Relaxed structures from a DFT study of interstitial H near the interface of amorphous HfO2 on amorphous InGa3Zn2O8

They can include metastable forms and reference structures, such as a clean host or a free molecule. Learned potentials proposed many of the starting structures, and made any amorphous part.

A periodic cell (Ga30HHf40In10O160Zn20, charge -1), relaxed in r2SCAN:
261
Lattice="11 0 0 0 11 0 0 0 25.96" pbc="T T T"
O 6.078 8.492 0.11
Ga 0.873 4.861 0.18
O 0.661 1.355 0.415
Ga 1.754 9.355 0.512
O 4.493 5.688 0.719
O 4.201 10.982 0.687
O 0.46 8.059 0.788
O 3.369 8.42 0.931
Zn 4.77 1.857 1.006
O 10.314 5.85 1.013
In 9.767 2.429 1.129
O 7.75 9.884 1.257
Zn 7.307 0.771 1.639
O 7.218 5.865 1.609
O 1.838 5.49 1.694
Zn 7.078 7.957 1.764
In 9.829 9.792 1.792
Zn 5.715 4.586 1.995
O 1.077 10.358 1.953
O 6.196 2.636 2.129
Ga 4.497 9.722 2.056
Ga 1.429 1.28 2.15
O 3.172 2.019 2.217
Ga 0.49 6.773 2.263
O 0.597 3.014 2.427
O 9.026 7.756 2.355
O 9.342 0.828 2.487
Ga 8.91 5.614 2.514
In 3.445 6.747 2.485
O 8.898 3.728 2.562
Zn 2.64 3.835 2.705
O 5.811 0.023 2.935
O 5.221 8.032 2.861
O 1.689 7.839 3.164
O 4.265 4.896 3.377
O 3.386 10.117 3.498
Zn 7.514 2.87 3.573
O 10.595 5.802 3.61
Zn 4.075 0.966 3.701
Ga 1.525 9.643 3.736
Ga 0.175 4.074 3.91
O 10.323 9.615 3.99
O 1.192 0.724 4.086
O 8.131 6.035 4.258
Ga 6.759 10.618 4.443
In 10.092 0.771 4.496
In 9.069 7.922 4.483
O 1.919 4.248 4.587
Ga 5.45 7.846 4.712
O 7.096 8.851 4.696
O 3.462 6.875 4.885
O 8.033 0.918 4.952
O 10.257 2.942 5.042
O 6.632 3.507 5.117
Ga 3.493 5.026 5.166
O 3.706 1.928 5.272
Ga 7.215 5.158 5.538
O 1.631 9.299 5.609
O 5.881 6.393 5.724
O 5.867 0.195 5.959
In 1.917 1.225 6.022
Ga 2.756 7.995 6.14
Zn 5.077 2.868 6.168
O 4.576 8.651 6.359
O 9.729 7.873 6.46
O 10.817 0.305 6.567
Zn 0.004 9.3 6.666
Ga 7.447 1.06 6.757
Ga 10.45 3.368 6.808
O 4.09 4.493 6.851
Ga 4.744 10.346 7.108
O 1.071 2.636 7.317
O 10.534 5.115 7.308
O 7.937 5.162 7.267
Zn 5.656 7.195 7.42
O 3.041 10.994 7.406
O 6.313 2.275 7.577
O 9.096 2.288 7.579
Ga 9.121 6.583 7.623
O 2.04 7.392 7.725
O 8.308 10.722 7.794
Ga 9.921 0.602 8.211
O 7.4 7.612 8.246
Zn 0.933 5.845 8.288
O 5.772 10.367 8.62
In 7.694 3.569 8.665
O 0.393 9.78 8.662
Ga 4.212 4.63 8.783
O 4.548 6.619 8.897
Ga 7.445 9.387 8.868
Ga 2.194 10.303 8.897
Zn 1.768 2.629 9.028
Zn 5.461 1.497 9.183
O 3.772 2.836 9.162
O 10.2 6.872 9.217
Ga 2.85 7.354 9.465
O 6.02 4.586 9.593
O 2.368 5.433 9.615
O 3.456 9.143 9.584
O 1.944 0.744 9.969
O 9.908 0.97 10.044
Ga 10.719 8.661 10.02
O 7.178 2.011 10.082
O 8.945 9.294 10.142
In 6.328 6.611 10.198
O 8.863 4.134 10.44
O 6.426 8.805 10.5
O 1.333 7.807 10.617
Ga 9.556 5.843 10.684
Ga 4.862 9.859 10.678
O 4.835 0.682 10.796
O 1.132 3.113 10.766
Ga 8.308 0.902 11.021
Zn 0.491 0.417 11.149
In 3.301 1.972 11.218
O 8.149 6.829 11.203
Ga 1.841 4.771 11.432
Zn 7.198 3.448 11.527
O 3.543 3.999 11.707
O 10.97 5.295 11.7
Ga 7.956 8.773 11.71
O 5.071 6.663 11.87
O 0.081 9.578 11.876
In 10.252 3.129 12.035
O 7.703 10.649 12.222
O 4.508 9.346 12.394
O 8.322 2.086 12.502
Ga 4.727 5.046 12.548
Ga 1.122 8.01 12.512
O 10.938 1.264 12.808
O 2.107 6.295 12.838
O 2.76 0.901 12.914
O 6.247 4.12 12.97
Zn 5.683 8.035 13.198
O 1.27 3.684 13.331
O 10.574 7.37 13.42
O 7.591 8.209 13.407
Zn 10.354 10.395 13.475
Zn 3.437 10.197 13.629
O 9.696 4.178 13.835
Hf 0.248 5.488 13.891
Hf 7.392 0.798 14.091
Hf 1.515 1.891 14.114
O 2.086 8.594 14.075
O 4.318 5.227 14.396
Zn 8.901 7.382 14.567
O 5.688 2.015 14.715
Hf 3.173 6.905 14.735
O 8.914 10.669 14.739
O 4.916 7.921 14.977
Hf 5.787 4.01 15.05
O 0.554 10.851 15.055
O 6.111 10.602 15.235
O 8.414 2.119 15.35
O 1.664 5.636 15.384
O 2.961 2.367 15.512
O 3.283 10.541 15.517
O 7.384 5.037 15.595
O 10.091 5.914 15.641
O 0.28 2.287 15.712
Hf 9.183 4.029 15.859
Hf 4.587 0.946 16.131
Hf 9.922 0.853 16.108
O 7.943 7.809 16.204
Hf 1.554 9.463 16.169
Hf 6.171 8.863 16.415
O 2.682 7.666 16.613
O 10.982 8.1 16.701
O 5.409 4.01 17.023
O 10.972 4.126 17.13
Hf 0.696 6.206 17.102
Hf 1.812 2.987 17.158
O 10.176 10.383 17.484
O 5.983 1.279 17.564
O 5.484 7.245 17.59
O 8.45 4.305 17.762
Hf 6.869 5.673 17.794
Hf 9.147 8.495 17.759
O 7.525 9.739 17.834
O 4.937 9.809 17.816
O 3.515 1.89 17.891
O 9.521 1.855 17.873
O 2.202 10.054 17.902
O 2.199 4.827 18.016
O 1.059 1.706 18.497
Hf 3.678 8.138 18.461
O 8.239 6.871 18.735
Hf 5.295 2.88 18.784
O 10.749 5.795 18.936
Hf 10.047 3.676 18.957
O 1.658 7.546 19.014
Hf 6.455 0.005 19.148
Hf 10.143 0.438 19.231
Hf 2.733 0.481 19.324
O 6.092 4.807 19.412
O 10.14 8.448 19.551
O 3.828 6.459 19.651
O 6.946 2.161 19.778
Hf 1.795 5.642 19.921
O 4.675 0.962 19.967
O 3.348 9.452 20.104
O 8.392 10.855 20.068
O 0.83 10.783 20.167
O 0.772 3.887 20.291
O 9.929 2.083 20.437
O 4.205 3.443 20.425
O 8.914 4.565 20.386
Hf 9.467 6.546 20.505
Hf 0.967 8.791 20.567
O 6.141 9.75 20.733
O 2.388 1.595 21.12
Hf 4.739 5.321 21.156
Hf 7.569 3.31 21.325
O 0.404 6.779 21.302
O 8.072 7.758 21.337
Hf 0.589 2.302 21.548
O 2.662 5.571 21.736
Hf 8.058 9.701 21.741
Hf 4.512 9.082 21.915
O 10.292 9.5 21.907
Hf 4.221 2.021 22.009
O 6.635 4.973 21.989
O 5.24 7.15 21.989
O 2.321 8.433 22.129
O 6.234 2.126 22.497
O 4.326 10.99 22.549
O 9.065 5.859 22.687
O 8.732 2.784 22.876
O 4.265 3.969 22.907
Hf 7.129 6.85 22.954
O 0.525 3.49 23.132
Hf 1.661 6.764 23.076
O 6.659 8.968 23.148
O 0.407 0.953 23.232
O 8.639 10.657 23.488
Hf 10.693 10.142 23.752
Hf 9.661 4.344 23.874
O 0.33 8.187 23.946
O 3.162 1.699 24.003
O 4.14 8.905 24.058
Hf 7.094 2.095 24.419
O 3.135 6.293 24.379
O 0.371 5.793 24.519
O 5.884 6.05 24.513
O 8.23 7.743 24.62
Hf 3.961 10.855 24.578
Hf 1.28 2.16 24.678
O 6.099 0.229 24.78
Hf 4.152 4.44 24.809
O 7.913 3.867 24.935
O 1.881 10.33 24.935
H 9.063 5.723 25.14
Hf 7.543 9.716 25.082
Hf 10.124 7.328 25.322
O 5.392 2.921 25.389
Hf 4.56 7.442 25.39
O 10.665 3.503 25.538
O 2.345 3.8 25.49
O 9.749 9.581 25.554
Zn 7.376 5.504 25.713
O 8.253 1.367 25.942

A periodic cell (Ga30HHf40In10O160Zn20, charge -1), relaxed in r2SCAN:
261
Lattice="11 0 0 0 11 0 0 0 25.96" pbc="T T T"
Ga 0.861 4.839 0.166
O 0.636 1.33 0.381
Ga 1.785 9.386 0.536
O 4.331 0.084 0.659
O 4.493 5.958 0.728
O 0.498 8.079 0.834
O 10.274 5.832 0.926
O 3.442 8.547 0.888
Zn 4.712 2.02 1.026
In 9.731 2.429 1.068
H 4.219 3.68 1.078
O 7.698 9.973 1.325
Zn 7.274 0.841 1.692
O 1.833 5.491 1.653
O 7.137 5.782 1.678
Zn 7.027 7.921 1.75
In 9.774 9.79 1.824
Zn 5.598 4.51 1.977
O 1.014 10.354 1.954
O 6.332 2.529 2.107
Ga 4.481 9.808 2.074
Ga 1.355 1.271 2.163
Ga 0.511 6.747 2.25
O 3.091 1.91 2.322
O 8.959 7.744 2.314
O 0.58 3.026 2.364
In 3.463 6.796 2.442
O 9.38 0.846 2.463
Ga 8.866 5.604 2.506
O 8.932 3.723 2.552
Zn 2.691 3.808 2.655
O 5.227 8.081 2.854
O 5.737 0.02 3.018
O 1.7 7.827 3.153
O 4.246 4.938 3.398
O 10.574 5.8 3.547
O 3.329 10.097 3.503
Zn 7.549 2.891 3.596
Ga 1.488 9.63 3.736
Zn 4.027 0.939 3.768
Ga 0.161 4.063 3.855
O 10.277 9.595 3.98
O 1.137 0.709 4.106
O 8.154 6.017 4.279
In 10.062 0.775 4.499
O 1.897 4.256 4.542
In 9.032 7.916 4.476
Ga 6.736 10.613 4.474
Ga 5.418 7.858 4.705
O 7.083 8.851 4.729
O 3.461 6.914 4.895
O 8.017 0.927 4.951
O 10.243 2.958 5.022
O 6.613 3.517 5.114
Ga 3.449 5.057 5.149
O 3.68 1.913 5.334
Ga 7.19 5.168 5.542
O 1.589 9.298 5.607
O 5.878 6.418 5.726
O 5.868 0.213 5.993
In 1.876 1.214 6.033
Ga 2.747 8.027 6.146
Zn 5.049 2.898 6.173
O 4.564 8.681 6.368
O 9.712 7.881 6.452
O 10.786 0.307 6.572
Zn 10.979 9.304 6.683
Ga 7.436 1.096 6.76
Ga 10.435 3.392 6.786
O 4.057 4.524 6.839
Ga 4.728 10.372 7.125
O 1.034 2.635 7.322
O 10.525 5.134 7.303
O 7.924 5.179 7.269
Zn 5.649 7.23 7.413
O 3.012 10.985 7.409
O 6.298 2.311 7.58
O 9.077 2.311 7.563
Ga 9.108 6.598 7.618
O 2.03 7.42 7.73
O 8.289 10.755 7.808
Ga 9.906 0.633 8.21
O 7.393 7.633 8.246
Zn 0.924 5.87 8.278
O 5.754 10.385 8.641
In 7.685 3.594 8.666
O 0.385 9.797 8.668
Ga 4.202 4.656 8.768
O 4.544 6.643 8.891
Ga 7.436 9.409 8.866
Ga 2.183 10.311 8.911
Zn 1.765 2.649 9.018
Zn 5.455 1.527 9.182
O 3.763 2.86 9.152
O 10.194 6.891 9.21
Ga 2.849 7.374 9.461
O 6.008 4.608 9.59
O 2.365 5.451 9.604
O 3.449 9.161 9.603
O 1.943 0.764 9.97
O 9.905 1.002 10.042
Ga 10.714 8.675 10.017
O 7.174 2.035 10.082
O 8.944 9.318 10.139
In 6.325 6.632 10.188
O 8.866 4.15 10.436
O 6.428 8.822 10.497
O 1.328 7.82 10.609
Ga 9.556 5.861 10.677
Ga 4.869 9.888 10.67
O 4.837 0.712 10.796
O 1.137 3.133 10.762
Ga 8.302 0.921 11.015
Zn 0.485 0.441 11.141
In 3.3 1.994 11.21
O 8.148 6.843 11.193
Ga 1.846 4.797 11.417
Zn 7.206 3.465 11.53
O 3.546 4.021 11.698
O 10.978 5.319 11.687
Ga 7.957 8.791 11.696
O 5.074 6.688 11.867
O 0.09 9.604 11.863
In 10.259 3.145 12.015
O 7.693 10.67 12.214
O 4.531 9.38 12.393
O 8.333 2.101 12.498
Ga 4.733 5.067 12.533
Ga 1.14 8.04 12.498
O 10.957 1.29 12.809
O 2.117 6.32 12.824
O 2.787 0.927 12.921
O 6.25 4.143 12.966
Zn 5.695 8.061 13.193
O 1.283 3.717 13.326
O 10.591 7.404 13.404
O 7.601 8.232 13.389
Zn 10.374 10.408 13.468
Zn 3.459 10.222 13.632
O 9.708 4.201 13.808
Hf 0.257 5.518 13.873
Hf 7.407 0.803 14.082
Hf 1.536 1.928 14.098
O 2.11 8.622 14.058
O 4.317 5.246 14.384
Zn 8.924 7.43 14.543
O 5.717 2.033 14.691
Hf 3.186 6.929 14.713
O 8.929 10.68 14.726
Hf 5.777 4.028 15.038
O 4.926 7.946 14.971
O 0.561 10.841 15.043
O 8.444 2.137 15.331
O 6.126 10.616 15.258
O 1.672 5.669 15.367
O 2.999 2.418 15.489
O 3.317 10.565 15.528
O 7.368 5.062 15.586
O 10.088 5.95 15.615
O 0.34 2.259 15.725
Hf 9.171 4.068 15.819
Hf 9.937 0.864 16.096
Hf 4.599 0.996 16.102
O 7.959 7.886 16.159
Hf 1.57 9.479 16.158
Hf 6.172 8.866 16.427
O 2.707 7.684 16.602
O 0.001 8.12 16.691
O 5.421 3.96 17.02
Hf 1.827 3.012 17.139
O 10.979 4.144 17.074
Hf 0.704 6.226 17.086
O 10.144 10.392 17.475
O 5.948 1.21 17.584
O 5.49 7.183 17.55
O 8.461 4.283 17.72
Hf 9.144 8.506 17.737
Hf 6.871 5.628 17.808
O 9.523 1.847 17.863
O 3.503 1.904 17.88
O 4.951 9.708 17.919
O 7.507 9.717 17.884
O 2.151 10.122 17.887
O 2.208 4.843 18.008
Hf 3.7 8.08 18.442
O 1.052 1.786 18.524
O 8.252 6.862 18.68
Hf 5.282 2.848 18.793
Hf 10.075 3.662 18.91
O 10.767 5.789 18.906
O 1.672 7.53 18.98
Hf 10.089 0.425 19.234
Hf 6.424 10.963 19.212
Hf 2.697 0.519 19.314
O 6.134 4.749 19.43
O 10.149 8.467 19.534
O 6.944 2.102 19.737
O 3.854 6.46 19.685
Hf 1.79 5.636 19.922
O 4.649 0.946 19.955
O 3.262 9.442 20.082
O 8.38 10.819 20.105
O 0.789 10.815 20.183
O 0.753 3.906 20.303
O 8.891 4.553 20.278
O 9.895 2.088 20.419
O 4.229 3.465 20.451
Hf 9.475 6.533 20.456
Hf 0.983 8.792 20.517
O 6.149 9.777 20.924
O 2.394 1.635 21.106
Hf 7.57 3.308 21.229
Hf 4.728 5.348 21.235
O 0.422 6.809 21.26
O 8.053 7.711 21.306
Hf 0.578 2.278 21.511
O 2.655 5.594 21.746
Hf 8.111 9.653 21.803
Hf 4.373 9.093 21.872
O 10.285 9.472 21.931
Hf 4.22 2.06 22.037
O 6.637 4.941 21.993
O 5.285 7.216 22.039
O 2.291 8.452 22.137
O 6.246 2.141 22.421
O 4.229 0.011 22.512
O 9.147 5.777 22.491
O 8.724 2.841 22.828
O 4.236 4.004 22.943
Hf 7.247 6.71 22.966
O 0.498 3.471 23.092
Hf 1.652 6.773 23.09
O 0.442 0.939 23.204
O 7.201 8.742 23.474
O 8.689 10.792 23.469
Hf 10.681 10.161 23.74
Hf 9.707 4.36 23.805
O 3.187 1.74 24.027
O 0.356 8.219 23.976
O 4.251 8.982 23.992
Hf 7.187 2.163 24.32
O 3.123 6.375 24.379
O 0.302 5.797 24.484
O 5.812 5.967 24.482
O 6.099 0.301 24.625
Hf 3.959 10.902 24.574
Hf 1.279 2.168 24.666
O 8.438 6.661 24.763
Hf 4.192 4.454 24.88
O 1.914 10.344 24.947
O 8.12 3.914 25.002
O 5.586 2.999 25.189
Hf 7.516 9.978 25.153
Hf 4.641 7.488 25.319
O 2.293 3.852 25.381
Hf 10.19 7.358 25.383
O 10.683 3.482 25.495
O 9.613 9.426 25.491
O 8.251 1.246 25.844
Zn 7.247 5.426 25.778
O 6.278 8.443 25.952

A periodic cell (Ga30HHf40In10O160Zn20, charge +1), relaxed in r2SCAN:
261
Lattice="11 0 0 0 11 0 0 0 25.96" pbc="T T T"
O 6.244 8.432 0.046
Ga 0.864 4.83 0.165
O 0.708 1.32 0.399
Ga 1.783 9.372 0.535
O 4.28 0.042 0.67
O 4.433 5.84 0.653
O 0.434 8.117 0.887
O 3.425 8.5 0.886
Zn 4.841 1.935 0.984
In 9.834 2.265 1.028
O 10.258 5.839 0.961
O 7.722 9.962 1.353
O 1.821 5.452 1.675
Zn 7.316 0.843 1.763
O 7.111 5.743 1.804
Zn 7.021 7.96 1.79
In 9.799 9.745 1.81
H 7.83 3.441 1.981
Ga 4.494 9.778 2.05
O 1.081 10.367 1.98
O 6.38 2.58 2.08
Ga 1.456 1.282 2.165
O 3.193 2.049 2.201
Ga 0.54 6.741 2.259
O 0.53 2.982 2.43
O 8.726 3.649 2.386
In 3.522 6.734 2.366
O 8.938 7.73 2.356
O 9.377 0.828 2.534
Ga 8.897 5.705 2.483
Zn 2.65 3.845 2.678
Zn 5.932 4.371 2.726
O 5.218 8.075 2.859
O 5.772 0.05 2.988
O 1.773 7.787 3.133
O 4.22 4.9 3.415
O 10.59 5.733 3.515
O 3.382 10.142 3.494
Zn 4.085 0.992 3.699
Ga 1.581 9.584 3.715
Ga 0.226 4.06 3.92
O 10.33 9.538 3.949
O 1.216 0.768 4.102
Zn 8.165 2.774 4.137
O 8.244 5.998 4.309
In 10.166 0.607 4.538
In 9.018 7.937 4.523
Ga 6.749 10.647 4.46
O 1.915 4.211 4.602
Ga 5.398 7.896 4.714
O 7.085 8.882 4.701
O 6.59 3.659 4.821
O 3.47 6.894 4.92
O 8.092 0.92 5.006
O 10.059 3.035 4.982
Ga 3.455 5.058 5.193
O 3.743 1.968 5.258
Ga 7.213 5.217 5.557
O 1.62 9.282 5.579
O 5.913 6.461 5.708
O 5.891 0.226 5.977
In 1.969 1.248 6.029
Zn 5.134 2.91 6.113
Ga 2.761 8.012 6.167
O 4.575 8.687 6.361
O 9.736 7.885 6.468
O 10.861 0.295 6.568
Zn 0.055 9.258 6.728
Ga 7.455 1 6.85
Ga 10.413 3.39 6.804
O 4.143 4.515 6.823
Ga 4.757 10.369 7.126
O 1.057 2.679 7.252
O 7.949 5.141 7.251
O 10.536 5.139 7.285
Zn 5.659 7.221 7.423
O 3.044 10.995 7.396
O 6.361 2.339 7.509
O 9.116 2.272 7.584
Ga 9.115 6.596 7.633
O 2.006 7.447 7.738
O 8.375 10.679 7.789
Ga 9.973 0.579 8.233
O 7.415 7.609 8.232
Zn 0.905 5.876 8.319
O 5.841 10.436 8.587
In 7.712 3.583 8.688
O 0.386 9.82 8.675
Ga 4.211 4.651 8.774
O 4.541 6.64 8.878
Ga 7.461 9.38 8.875
Ga 2.207 10.326 8.913
Zn 1.745 2.669 8.99
O 3.759 2.853 9.108
Zn 5.443 1.564 9.156
O 10.202 6.886 9.219
Ga 2.854 7.381 9.466
O 6.013 4.604 9.567
O 2.367 5.455 9.594
O 3.487 9.171 9.564
O 1.919 0.785 9.938
Ga 10.722 8.689 10.046
O 9.905 0.987 10.052
O 7.164 2.022 10.062
O 8.945 9.305 10.149
In 6.311 6.617 10.207
O 8.859 4.151 10.443
O 6.415 8.819 10.472
O 1.35 7.843 10.605
O 4.803 0.708 10.742
O 1.133 3.139 10.739
Ga 9.546 5.864 10.695
Ga 4.87 9.889 10.7
Ga 8.295 0.914 11.015
Zn 0.497 0.451 11.161
In 3.281 1.997 11.197
O 8.133 6.846 11.19
Ga 1.84 4.796 11.424
Zn 7.201 3.456 11.547
O 3.548 4.025 11.659
O 10.973 5.315 11.685
Ga 7.94 8.793 11.705
O 5.05 6.692 11.866
O 0.09 9.606 11.86
In 10.259 3.14 12.027
O 7.666 10.668 12.208
O 4.535 9.387 12.41
O 8.327 2.096 12.489
Ga 4.713 5.068 12.535
Ga 1.139 8.039 12.506
O 10.955 1.292 12.82
O 2.107 6.319 12.82
O 2.773 0.923 12.904
O 6.228 4.14 12.964
Zn 5.685 8.049 13.21
O 1.281 3.714 13.314
O 10.58 7.404 13.391
O 7.589 8.227 13.393
Zn 10.364 10.407 13.473
Zn 3.45 10.225 13.644
O 9.7 4.198 13.81
Hf 0.243 5.52 13.872
Hf 7.394 0.803 14.092
Hf 1.545 1.931 14.108
O 2.104 8.624 14.059
O 4.291 5.245 14.378
Zn 8.911 7.434 14.553
O 5.708 2.031 14.701
Hf 3.171 6.93 14.722
O 8.915 10.681 14.731
Hf 5.746 4.026 15.042
O 4.909 7.948 14.979
O 0.536 10.827 15.047
O 8.44 2.141 15.333
O 6.113 10.622 15.271
O 1.65 5.673 15.369
O 3.005 2.436 15.494
O 3.295 10.582 15.534
O 7.334 5.072 15.583
O 10.062 5.961 15.608
O 0.358 2.234 15.744
Hf 9.133 4.085 15.815
Hf 9.925 0.865 16.105
Hf 4.589 1 16.118
O 7.934 7.886 16.17
Hf 1.552 9.48 16.161
Hf 6.155 8.875 16.436
O 2.684 7.688 16.604
O 10.977 8.127 16.695
O 5.399 3.96 17.021
Hf 1.811 3.014 17.147
O 10.948 4.143 17.065
Hf 0.673 6.228 17.081
O 10.117 10.402 17.498
O 5.938 1.224 17.612
O 5.46 7.202 17.555
O 8.428 4.292 17.723
Hf 9.124 8.514 17.743
Hf 6.842 5.65 17.799
O 3.483 1.899 17.89
O 9.5 1.854 17.879
O 4.931 9.732 17.931
O 7.484 9.723 17.899
O 2.133 10.122 17.896
O 2.178 4.846 18.013
Hf 3.672 8.1 18.437
O 1.026 1.81 18.557
O 8.224 6.868 18.69
Hf 5.267 2.865 18.796
Hf 10.04 3.67 18.904
O 10.736 5.789 18.904
O 1.641 7.534 18.98
Hf 6.392 10.958 19.218
Hf 10.049 0.439 19.253
Hf 2.657 0.528 19.32
O 6.064 4.793 19.415
O 10.12 8.461 19.544
O 3.828 6.489 19.685
O 6.904 2.117 19.797
Hf 1.769 5.642 19.915
O 4.615 0.953 19.99
O 3.234 9.445 20.093
O 8.345 10.821 20.128
O 0.754 10.814 20.18
O 0.711 3.924 20.324
O 8.848 4.552 20.283
O 4.179 3.466 20.428
Hf 9.447 6.526 20.448
O 9.835 2.105 20.464
Hf 0.955 8.795 20.505
O 6.124 9.76 20.938
O 2.347 1.632 21.134
Hf 4.733 5.348 21.182
Hf 7.605 3.27 21.284
O 0.391 6.81 21.261
O 8.038 7.698 21.332
Hf 0.54 2.317 21.526
O 2.641 5.599 21.737
Hf 8.077 9.64 21.811
Hf 4.349 9.067 21.86
O 10.25 9.479 21.93
Hf 4.203 2.035 21.988
O 6.636 4.92 21.981
O 5.28 7.2 22.04
O 2.257 8.456 22.149
O 6.222 2.156 22.511
O 9.134 5.745 22.518
O 4.223 10.99 22.517
O 8.691 2.826 22.949
O 4.235 3.997 22.9
Hf 7.232 6.681 22.97
O 0.469 3.485 23.139
Hf 1.607 6.773 23.058
O 0.411 0.943 23.23
O 7.195 8.711 23.52
O 8.652 10.772 23.493
Hf 10.644 10.157 23.727
Hf 9.633 4.378 23.893
O 3.166 1.732 24.004
O 0.304 8.204 23.979
O 4.251 8.965 23.997
Hf 7.105 2.199 24.399
O 3.088 6.384 24.356
O 0.298 5.792 24.535
O 5.793 5.97 24.468
Hf 1.288 2.175 24.641
Hf 3.926 10.885 24.554
O 6.071 0.326 24.703
Hf 4.136 4.505 24.79
O 8.426 6.57 24.811
O 1.905 10.313 24.944
O 8.017 3.924 25.093
Hf 7.492 9.967 25.165
Hf 4.619 7.472 25.312
O 5.423 3.02 25.373
Hf 10.156 7.351 25.388
O 10.673 3.475 25.538
O 2.33 3.821 25.468
O 9.586 9.419 25.507
O 8.244 1.248 25.881
Zn 7.098 5.428 25.877
